Computed properties of V4Ru4Zn3Cu (I4mm)

This crystal was modelled from VRuZn (P4/nmm; itself a constructed crystal) by replacing 25% of the Zn by Cu in an ordered pattern.

Structure relaxed by r2SCAN in the program VASP. Relaxed separately: PBEsol (VASP) and the machine-learned potential PET-OMat-S.

Computing times, on virtual CPUs of a shared Intel Xeon server
Method | k-points | One run
r2SCAN (VASP) | 7×7×7 | not given
r2SCAN (GPAW) | 7×7×7 | 25 min on 8 CPUs
PBEsol (VASP) | 7×7×7 | not given
PET-OMat-S | n/a | under 1 s on 1 CPU
One run is the wall time to compute the 12-atom cell from scratch, at fixed geometry with those k-points, plus any analysis of its bands, orbitals and charges, which differs between methods.

The density of states is a broadened average over interpolated bands, and can be 20% or more from the value at the Fermi level itself.

data_V4Ru4Zn3Cu
_symmetry_space_group_name_H-M 'I4mm'
_symmetry_Int_Tables_number 107
_cell_length_a 4.201
_cell_length_b 4.201
_cell_length_c 18.098
_cell_angle_alpha 90
_cell_angle_beta 90
_cell_angle_gamma 90
loop_
_atom_site_label
_atom_site_fract_x
_atom_site_fract_y
_atom_site_fract_z
V1 0 0 0.7945
V2 0 0 0.2939
V3 0 0.5 0.2064
Cu1 0 0 0.9622
Zn1 0 0 0.4585
Zn2 0 0.5 0.0391
Ru1 0 0 0.1327
Ru2 0 0 0.6326
Ru3 0 0.5 0.3673

At 0 K, PET-OMat-S finds no imaginary vibration in a supercell of 48 atoms.

Method | Formation energy (eV/atom) | Volume per atom (Å³) | Bulk modulus (GPa) | Density of states within 0.4 eV of E_F (states/eV per atom)
r2SCAN | −0.281 | 13.31 | n/a | 0.61
PBEsol | −0.228 | 13.07 | n/a | 0.63
PET-OMat-S | −0.235 | 13.65 | 164 | n/a

It has no band gap in r2SCAN, and the states at the Fermi level are mainly Ru d and V d.